Relaxed structures from a DFT study of an adlayer of SiF on Si-terminated CoSi2(111)

They can include metastable forms and reference structures, such as a clean host or a free molecule. Learned potentials proposed many of the starting structures, and made any amorphous part.

A slab (Co36F14Si86), relaxed in rev-vdW-DF2 with the first 54 atoms held:
136
Lattice="11.3475 0 0 -5.6737 9.8272 0 0 0 27.5" pbc="T T F"
Si 0 2.184 6
Si 3.783 2.184 6
Si 7.565 2.184 6
Si -1.891 5.46 6
Si 1.891 5.46 6
Si 5.674 5.46 6
Si -3.782 8.735 6
Si 0 8.735 6
Si 3.783 8.735 6
Co 1.891 1.092 6.772
Co 5.674 1.092 6.772
Co 9.456 1.092 6.772
Co 0 4.368 6.772
Co 3.783 4.368 6.772
Co 7.565 4.368 6.772
Co -1.891 7.643 6.772
Co 1.891 7.643 6.772
Co 5.674 7.643 6.772
Si 0 0 7.544
Si 3.783 0 7.544
Si 7.565 0 7.544
Si -1.891 3.276 7.544
Si 1.891 3.276 7.544
Si 5.674 3.276 7.544
Si -3.783 6.552 7.544
Si 0 6.552 7.544
Si 3.783 6.552 7.544
Si 1.891 1.092 9.088
Si 5.674 1.092 9.088
Si 9.456 1.092 9.088
Si 0 4.368 9.088
Si 3.783 4.368 9.088
Si 7.565 4.368 9.088
Si -1.891 7.643 9.088
Si 1.891 7.643 9.088
Si 5.674 7.643 9.088
Co 0 0 9.861
Co 3.783 0 9.861
Co 7.565 0 9.861
Co -1.891 3.276 9.861
Co 1.891 3.276 9.861
Co 5.674 3.276 9.861
Co -3.783 6.552 9.861
Co 0 6.552 9.861
Co 3.783 6.552 9.861
Si 0 2.184 10.633
Si 3.783 2.184 10.633
Si 7.565 2.184 10.633
Si -1.891 5.46 10.633
Si 1.891 5.46 10.633
Si 5.674 5.46 10.633
Si -3.782 8.735 10.633
Si 0 8.735 10.633
Si 3.783 8.735 10.633
Si 0.016 0.008 12.182
Si 3.792 0.002 12.181
Si -1.882 3.259 12.182
Si 1.891 3.253 12.182
Si 5.674 3.254 12.172
Si 0.027 6.536 12.182
Si -3.767 6.552 12.172
Si 3.783 6.567 12.18
Si 1.892 9.824 12.176
Co 7.569 2.165 12.948
Co -1.869 5.451 12.938
Co 5.672 5.459 12.902
Co 0.008 8.722 12.94
Co -0.005 2.174 12.999
Co 3.784 2.179 12.978
Co 1.918 5.439 12.956
Co -3.763 8.736 12.957
Co 3.782 8.764 12.96
Si 5.671 1.08 13.722
Si 0.011 4.354 13.722
Si 3.81 4.355 13.743
Si 7.56 4.359 13.652
Si -1.883 7.64 13.71
Si 1.905 7.643 13.706
Si 5.675 7.654 13.666
Si 1.888 1.091 13.753
Si 9.452 1.107 13.782
Si 7.524 2.172 15.223
Si 1.942 5.421 15.221
Si -1.915 5.45 15.193
Si 5.688 5.484 15.156
Si 0.008 8.729 15.216
Si -0.02 2.148 15.332
Si 3.761 2.182 15.278
Si -3.786 8.759 15.257
Si 3.775 8.816 15.269
Co 5.66 7.674 15.944
Co 5.665 1.054 16.05
Co 7.533 4.388 15.962
Co 1.87 1.051 16.124
Co 0.052 4.354 16.09
Co -1.886 7.623 16.078
Co 1.918 7.594 16.053
Co 9.382 1.105 16.198
Co 3.873 4.401 16.178
Si 3.825 6.605 16.539
Si 0.034 6.579 16.581
Si 5.718 3.205 16.706
Si 9.371 3.319 16.689
Si 7.509 6.622 16.679
Si -1.866 9.768 16.741
Si 1.962 3.329 16.755
Si 1.838 9.76 16.819
Si 5.636 9.809 16.888
Si -0.727 4.714 18.131
Si 6.876 4.909 18.14
Si 2.444 1.613 18.242
Si -1.879 6.787 18.195
Si 8.709 1.688 18.329
Si 4.508 5 18.369
Si 1.79 7.231 18.355
Si 6.373 2.182 18.808
Si 4.547 0.664 19.02
F 1.398 5.763 19.112
Si 5.551 8.923 19.104
Si 0.927 9.271 19.097
Si 3.971 7.167 19.335
F -4.32 8.242 19.353
F 1.451 1.502 19.542
F 7.724 4.799 19.523
F 3.909 4.058 19.556
F -1.758 7.502 19.63
F -0.372 3.644 19.726
Si 9.92 2.333 20.279
F 6.344 2.755 20.332
F 4.047 0.433 20.551
F 1.59 9.587 20.553
F 3.776 6.869 20.918
Si 10.989 0.405 21.107
F 9.051 3.148 21.335
F 0.944 0.514 22.017
F 4.159 9.628 22.041

A slab (Co36F14Si86), relaxed in rev-vdW-DF2 with the first 54 atoms held:
136
Lattice="11.3475 0 0 -5.6737 9.8272 0 0 0 27.5" pbc="T T F"
Si 0 2.184 6
Si 3.783 2.184 6
Si 7.565 2.184 6
Si -1.891 5.46 6
Si 1.891 5.46 6
Si 5.674 5.46 6
Si -3.782 8.735 6
Si 0 8.735 6
Si 3.783 8.735 6
Co 1.891 1.092 6.772
Co 5.674 1.092 6.772
Co 9.456 1.092 6.772
Co 0 4.368 6.772
Co 3.783 4.368 6.772
Co 7.565 4.368 6.772
Co -1.891 7.643 6.772
Co 1.891 7.643 6.772
Co 5.674 7.643 6.772
Si 0 0 7.544
Si 3.783 0 7.544
Si 7.565 0 7.544
Si -1.891 3.276 7.544
Si 1.891 3.276 7.544
Si 5.674 3.276 7.544
Si -3.783 6.552 7.544
Si 0 6.552 7.544
Si 3.783 6.552 7.544
Si 1.891 1.092 9.088
Si 5.674 1.092 9.088
Si 9.456 1.092 9.088
Si 0 4.368 9.088
Si 3.783 4.368 9.088
Si 7.565 4.368 9.088
Si -1.891 7.643 9.088
Si 1.891 7.643 9.088
Si 5.674 7.643 9.088
Co 0 0 9.861
Co 3.783 0 9.861
Co 7.565 0 9.861
Co -1.891 3.276 9.861
Co 1.891 3.276 9.861
Co 5.674 3.276 9.861
Co -3.783 6.552 9.861
Co 0 6.552 9.861
Co 3.783 6.552 9.861
Si 0 2.184 10.633
Si 3.783 2.184 10.633
Si 7.565 2.184 10.633
Si -1.891 5.46 10.633
Si 1.891 5.46 10.633
Si 5.674 5.46 10.633
Si -3.782 8.735 10.633
Si 0 8.735 10.633
Si 3.783 8.735 10.633
Si 0.014 0 12.177
Si 7.565 0.006 12.176
Si 1.871 3.26 12.179
Si 5.658 3.287 12.177
Si 9.44 3.261 12.171
Si -3.774 6.544 12.168
Si 0.009 6.528 12.175
Si 3.784 6.576 12.18
Si -1.888 9.822 12.174
Co 3.765 2.18 12.95
Co -1.89 5.439 12.94
Co 0.009 8.713 12.936
Co -0.031 2.17 12.984
Co 7.541 2.186 12.96
Co 1.908 5.446 12.953
Co 5.674 5.492 12.951
Co -3.764 8.717 12.951
Co 3.793 8.772 12.979
Si 1.874 1.083 13.717
Si 5.643 1.075 13.697
Si 0.006 4.354 13.711
Si 3.806 4.354 13.723
Si 7.553 4.37 13.707
Si -1.885 7.622 13.711
Si 1.915 7.644 13.7
Si 5.678 7.675 13.739
Si 9.422 1.119 13.774
Si 3.723 2.165 15.237
Si 7.46 2.204 15.223
Si -1.89 5.44 15.193
Si 1.926 5.43 15.21
Si 5.689 5.511 15.205
Si -3.761 8.728 15.22
Si -0.017 8.675 15.195
Si -0.051 2.142 15.298
Si 3.799 8.841 15.274
Co 5.582 1.008 16.021
Co 1.811 1.016 16.074
Co 0.015 4.351 16.091
Co 3.852 4.37 16.13
Co 7.501 4.4 16.099
Co -1.875 7.572 16.1
Co 1.962 7.609 16.07
Co 9.295 1.171 16.244
Co 5.676 7.775 16.162
Si -1.935 3.36 16.621
Si 0.101 6.564 16.627
Si 3.833 6.57 16.56
Si 1.767 9.789 16.619
Si 5.677 3.145 16.747
Si 1.924 3.314 16.674
Si -3.748 6.584 16.706
Si -1.93 9.728 16.703
Si 11.238 0.134 17.003
Si 2.406 1.618 18.145
Si 6.816 4.964 18.235
Si 8.408 1.548 18.345
Si -0.421 4.581 18.347
Si 4.397 4.859 18.316
Si -1.652 6.636 18.253
Si 2.025 7.66 18.339
Si 6.134 7.69 18.347
Si 6.155 2.126 18.898
Si 4.306 0.618 19.08
F 0.955 4.37 19.224
F -4.051 8.487 19.179
Si 0.688 9.412 19.206
Si 4.134 7.119 19.342
F 9.006 0.244 19.417
Si -0.362 0.821 19.37
F 1.367 6.664 19.483
F 1.404 1.437 19.571
Si -1.512 2.928 19.578
F 3.785 4.027 19.572
F 7.662 4.753 19.608
F -1.624 7.461 19.643
F 6.198 2.742 20.401
F 3.807 0.45 20.611
F 5.441 9.819 20.737
F 1.053 9.481 20.78
F 4.029 6.939 20.933
F -1.839 3.217 21.126

A slab (Co36F15Si87), relaxed in rev-vdW-DF2 with the first 54 atoms held:
138
Lattice="11.3475 0 0 -5.6737 9.8272 0 0 0 27.5" pbc="T T F"
Si 0 2.184 6
Si 3.783 2.184 6
Si 7.565 2.184 6
Si -1.891 5.46 6
Si 1.891 5.46 6
Si 5.674 5.46 6
Si -3.782 8.735 6
Si 0 8.735 6
Si 3.783 8.735 6
Co 1.891 1.092 6.772
Co 5.674 1.092 6.772
Co 9.456 1.092 6.772
Co 0 4.368 6.772
Co 3.783 4.368 6.772
Co 7.565 4.368 6.772
Co -1.891 7.643 6.772
Co 1.891 7.643 6.772
Co 5.674 7.643 6.772
Si 0 0 7.544
Si 3.783 0 7.544
Si 7.565 0 7.544
Si -1.891 3.276 7.544
Si 1.891 3.276 7.544
Si 5.674 3.276 7.544
Si -3.783 6.552 7.544
Si 0 6.552 7.544
Si 3.783 6.552 7.544
Si 1.891 1.092 9.088
Si 5.674 1.092 9.088
Si 9.456 1.092 9.088
Si 0 4.368 9.088
Si 3.783 4.368 9.088
Si 7.565 4.368 9.088
Si -1.891 7.643 9.088
Si 1.891 7.643 9.088
Si 5.674 7.643 9.088
Co 0 0 9.861
Co 3.783 0 9.861
Co 7.565 0 9.861
Co -1.891 3.276 9.861
Co 1.891 3.276 9.861
Co 5.674 3.276 9.861
Co -3.783 6.552 9.861
Co 0 6.552 9.861
Co 3.783 6.552 9.861
Si 0 2.184 10.633
Si 3.783 2.184 10.633
Si 7.565 2.184 10.633
Si -1.891 5.46 10.633
Si 1.891 5.46 10.633
Si 5.674 5.46 10.633
Si -3.782 8.735 10.633
Si 0 8.735 10.633
Si 3.783 8.735 10.633
Si 7.567 0 12.169
Si 9.441 3.25 12.176
Si 1.89 3.27 12.163
Si 5.682 3.282 12.153
Si 0.016 6.544 12.183
Si 3.775 6.573 12.17
Si 7.535 6.552 12.176
Si -1.88 9.805 12.163
Si 5.665 9.824 12.188
Co 3.801 2.173 12.896
Co -1.906 5.451 12.899
Co 0.005 2.188 12.974
Co 7.537 2.171 13.002
Co 1.918 5.45 12.981
Co 5.634 5.457 12.986
Co -3.771 8.739 12.966
Co 0.02 8.725 12.984
Co 3.758 8.747 12.995
Si 1.882 1.088 13.721
Si 5.665 1.074 13.75
Si 3.785 4.328 13.747
Si -0.008 4.368 13.707
Si 7.542 4.372 13.706
Si -1.898 7.635 13.719
Si 5.673 7.668 13.719
Si 9.464 1.114 13.756
Si 1.901 7.63 13.791
Si 3.788 2.137 15.057
Si -1.924 5.455 15.109
Si 1.92 5.389 15.207
Si 5.608 5.452 15.231
Si -0.008 8.733 15.21
Si 0.031 2.199 15.273
Si 7.495 2.195 15.251
Si -3.775 8.786 15.261
Si 3.769 8.805 15.261
Co 1.949 1.113 16.091
Co -0.047 4.413 16.072
Co 7.516 4.428 16.12
Co -1.887 7.533 16.094
Co 5.662 7.697 16.078
Co 9.44 1.159 16.156
Co 5.52 1.025 16.327
Co 3.743 4.147 16.341
Co 1.908 7.582 16.299
Si -1.922 3.345 16.562
Si 7.521 6.622 16.591
Si 3.816 6.463 16.692
Si 7.568 0.03 16.757
Si 5.786 3.265 16.833
Si 0.029 0.137 16.921
Si 1.573 3.19 17.06
Si -2.123 9.549 17.052
Si 3.64 2.055 17.445
Si 1.08 5.811 17.437
Si -0.094 7.811 17.416
Si -1.275 5.764 17.535
Si 5.033 7.986 18.183
Si 4.584 4.955 18.344
Si 6.558 1.61 18.371
Si 8.914 1.703 18.412
Si 6.948 5.001 18.435
Si 2.776 8.375 18.368
F 1.706 5.449 18.886
F -0.106 8.502 18.883
F 3.692 2.087 19.071
Si 0.844 0.41 19.307
Si -2.829 9.023 19.287
Si 0.977 2.747 19.354
F 9.142 0.513 19.572
F 5.517 7.471 19.648
F 7.227 3.944 19.687
F 6.015 1.194 19.813
F 4.03 4.7 19.817
F 2.233 7.903 19.792
Si -1.273 3.207 19.916
Si -1.421 5.527 19.887
Si -3.362 6.758 19.857
F 1.83 3.236 20.629
F -1.997 9.494 20.587
F 0.099 0.049 20.705
F -0.19 6.17 20.706
F 7.316 6.774 21.324
F 9.775 2.675 21.41

A slab (Co36F15Si87), relaxed in rev-vdW-DF2 with the first 54 atoms held:
138
Lattice="11.3475 0 0 -5.6737 9.8272 0 0 0 27.5" pbc="T T F"
Si 0 2.184 6
Si 3.783 2.184 6
Si 7.565 2.184 6
Si -1.891 5.46 6
Si 1.891 5.46 6
Si 5.674 5.46 6
Si -3.782 8.735 6
Si 0 8.735 6
Si 3.783 8.735 6
Co 1.891 1.092 6.772
Co 5.674 1.092 6.772
Co 9.456 1.092 6.772
Co 0 4.368 6.772
Co 3.783 4.368 6.772
Co 7.565 4.368 6.772
Co -1.891 7.643 6.772
Co 1.891 7.643 6.772
Co 5.674 7.643 6.772
Si 0 0 7.544
Si 3.783 0 7.544
Si 7.565 0 7.544
Si -1.891 3.276 7.544
Si 1.891 3.276 7.544
Si 5.674 3.276 7.544
Si -3.783 6.552 7.544
Si 0 6.552 7.544
Si 3.783 6.552 7.544
Si 1.891 1.092 9.088
Si 5.674 1.092 9.088
Si 9.456 1.092 9.088
Si 0 4.368 9.088
Si 3.783 4.368 9.088
Si 7.565 4.368 9.088
Si -1.891 7.643 9.088
Si 1.891 7.643 9.088
Si 5.674 7.643 9.088
Co 0 0 9.861
Co 3.783 0 9.861
Co 7.565 0 9.861
Co -1.891 3.276 9.861
Co 1.891 3.276 9.861
Co 5.674 3.276 9.861
Co -3.783 6.552 9.861
Co 0 6.552 9.861
Co 3.783 6.552 9.861
Si 0 2.184 10.633
Si 3.783 2.184 10.633
Si 7.565 2.184 10.633
Si -1.891 5.46 10.633
Si 1.891 5.46 10.633
Si 5.674 5.46 10.633
Si -3.782 8.735 10.633
Si 0 8.735 10.633
Si 3.783 8.735 10.633
Si 7.541 0.013 12.15
Si -1.891 3.279 12.166
Si 1.86 3.287 12.188
Si 5.689 3.28 12.179
Si -3.744 6.546 12.176
Si 3.775 6.523 12.154
Si -0.008 6.554 12.158
Si -1.882 9.823 12.179
Si 5.666 9.814 12.174
Co 3.773 2.203 12.919
Co 5.696 5.476 12.935
Co 3.747 8.714 12.92
Co -0.043 2.165 12.971
Co 7.584 2.176 12.98
Co -1.845 5.446 12.997
Co 1.866 5.475 13.018
Co -3.779 8.729 12.957
Co 0.014 8.736 13.019
Si 1.908 1.093 13.685
Si 5.631 1.141 13.719
Si 9.43 1.062 13.747
Si 3.81 4.363 13.694
Si 7.576 4.38 13.704
Si -1.909 7.642 13.727
Si 1.865 7.639 13.678
Si 5.699 7.642 13.7
Si 0.008 4.325 13.799
Si 3.741 8.668 15.083
Si -0.042 2.083 15.213
Si 7.541 2.225 15.228
Si 5.767 5.476 15.212
Si 3.725 2.237 15.278
Si -1.859 5.482 15.255
Si 1.89 5.469 15.254
Si -3.763 8.724 15.264
Si -0.075 8.817 15.252
Co 1.874 1.067 15.978
Co 3.833 4.408 15.994
Co 5.633 1.183 16.066
Co 7.604 4.393 16.073
Co -1.871 7.662 16.12
Co 5.616 7.692 16.051
Co 9.402 0.863 16.299
Co 0.087 4.201 16.337
Si 9.458 3.164 16.644
Si 3.941 6.445 16.63
Si 1.73 9.786 16.632
Si 0.009 6.469 16.703
Co 1.998 7.574 16.784
Si 3.742 0.096 16.874
Si 5.656 3.406 16.88
Si -3.834 6.643 16.886
Si -5.466 9.798 16.895
Si 1.055 2.409 17.509
Si 2.228 4.366 17.519
Si 3.928 8.699 17.537
Si 6.339 1.472 18.17
Si 8.254 4.644 18.168
Si -1.237 7.85 18.238
Si 8.65 1.751 18.329
Si -0.804 4.935 18.328
Si 0.945 8.612 18.57
F 0.082 2.14 18.811
Si 2.352 6.287 18.756
Si 6.613 7.074 19.14
Si 2.978 0.474 19.177
F 3.901 8.802 19.169
Si -4.83 9.399 19.184
Si 2.844 2.804 19.3
Si 4.953 3.809 19.262
F 5.62 1.123 19.58
F 7.652 4.206 19.603
Si 4.542 6.074 19.592
F -1.896 7.438 19.65
F 9.158 1.518 19.822
F -0.297 4.522 19.786
F 1.401 6.402 20.071
F 1.478 8.911 20.052
F 0.181 0.044 20.571
F 3.598 0.064 20.619
F 7.277 6.616 20.553
F 2.113 3.215 20.675
F 5.536 3.373 20.712
F 4.379 6.307 21.184

A slab (Co36F15Si87), relaxed in rev-vdW-DF2 with the first 54 atoms held:
138
Lattice="11.3475 0 0 -5.6737 9.8272 0 0 0 27.5" pbc="T T F"
Si 0 2.184 6
Si 3.783 2.184 6
Si 7.565 2.184 6
Si -1.891 5.46 6
Si 1.891 5.46 6
Si 5.674 5.46 6
Si -3.782 8.735 6
Si 0 8.735 6
Si 3.783 8.735 6
Co 1.891 1.092 6.772
Co 5.674 1.092 6.772
Co 9.456 1.092 6.772
Co 0 4.368 6.772
Co 3.783 4.368 6.772
Co 7.565 4.368 6.772
Co -1.891 7.643 6.772
Co 1.891 7.643 6.772
Co 5.674 7.643 6.772
Si 0 0 7.544
Si 3.783 0 7.544
Si 7.565 0 7.544
Si -1.891 3.276 7.544
Si 1.891 3.276 7.544
Si 5.674 3.276 7.544
Si -3.783 6.552 7.544
Si 0 6.552 7.544
Si 3.783 6.552 7.544
Si 1.891 1.092 9.088
Si 5.674 1.092 9.088
Si 9.456 1.092 9.088
Si 0 4.368 9.088
Si 3.783 4.368 9.088
Si 7.565 4.368 9.088
Si -1.891 7.643 9.088
Si 1.891 7.643 9.088
Si 5.674 7.643 9.088
Co 0 0 9.861
Co 3.783 0 9.861
Co 7.565 0 9.861
Co -1.891 3.276 9.861
Co 1.891 3.276 9.861
Co 5.674 3.276 9.861
Co -3.783 6.552 9.861
Co 0 6.552 9.861
Co 3.783 6.552 9.861
Si 0 2.184 10.633
Si 3.783 2.184 10.633
Si 7.565 2.184 10.633
Si -1.891 5.46 10.633
Si 1.891 5.46 10.633
Si 5.674 5.46 10.633
Si -3.782 8.735 10.633
Si 0 8.735 10.633
Si 3.783 8.735 10.633
Si 1.869 9.825 12.148
Si -1.911 3.318 12.157
Si 1.873 3.291 12.181
Si 5.69 3.281 12.176
Si -0.002 6.547 12.165
Si 3.758 6.531 12.167
Si -3.755 6.557 12.177
Si -1.872 9.8 12.183
Si 5.674 9.783 12.164
Co -0.056 2.163 12.862
Co 3.778 2.183 12.924
Co 5.685 5.485 12.936
Co 7.595 2.183 12.99
Co -1.866 5.479 13.015
Co -3.769 8.719 13.001
Co 0.026 8.709 13.043
Co 3.756 8.715 12.954
Co 1.858 5.46 13.065
Si 1.891 1.095 13.654
Si 5.651 1.111 13.678
Si 9.432 1.053 13.708
Si 3.812 4.368 13.685
Si 7.557 4.412 13.726
Si 1.886 7.615 13.739
Si -0.02 4.333 13.77
Si -1.893 7.649 13.792
Si 5.698 7.636 13.762
Si -0.075 2.079 15.015
Si 3.773 8.656 15.133
Si 3.786 2.185 15.223
Si 7.514 2.279 15.203
Si 5.697 5.502 15.235
Si -1.89 5.516 15.289
Si -3.735 8.735 15.303
Si -0.065 8.808 15.278
Si 1.862 5.419 15.361
Co 1.809 1.161 15.946
Co 5.713 1.171 16.03
Co 3.833 4.368 15.963
Co 7.551 4.443 16.106
Co -0.09 4.103 16.218
Co 5.62 7.643 16.151
Co -1.802 7.708 16.286
Co 9.595 0.84 16.52
Si 9.313 3.148 16.635
Si 1.832 9.73 16.613
Si 2.095 3.285 16.771
Si 0.03 6.442 16.772
Co 2.095 7.447 16.844
Si 3.726 0.234 16.874
Si 5.647 3.384 16.867
Si -3.761 6.664 16.985
Si 4.058 6.218 17.142
Si -5.247 9.62 17.091
Si 0.172 2.115 17.422
Si 3.97 8.606 17.592
Si 6.351 1.421 18.142
Si 8.241 4.618 18.222
Si -0.811 4.907 18.344
Si 8.634 1.697 18.408
Si 1.91 5.983 18.58
Si -1.271 8.034 18.575
Si 1.039 8.595 18.571
F 0.185 2.059 19.044
Si 2.646 3.732 18.985
Si 4.965 3.728 19.236
F 4.09 8.667 19.22
Si 3.269 0.084 19.3
Si 4.917 6.003 19.369
Si 6.954 7.068 19.353
Si -4.636 9.366 19.37
F 5.674 1.04 19.567
F 7.64 4.133 19.652
F -1.255 6.822 19.716
F -0.303 4.388 19.773
F 9.139 1.524 19.909
F 1.694 8.98 19.987
F 1.509 6.497 20.064
F 2.026 3.292 20.401
F 0.313 0.015 20.718
F 3.539 0.889 20.669
F 5.36 3.213 20.712
F 4.118 6.347 20.733
F -3.636 6.631 20.718
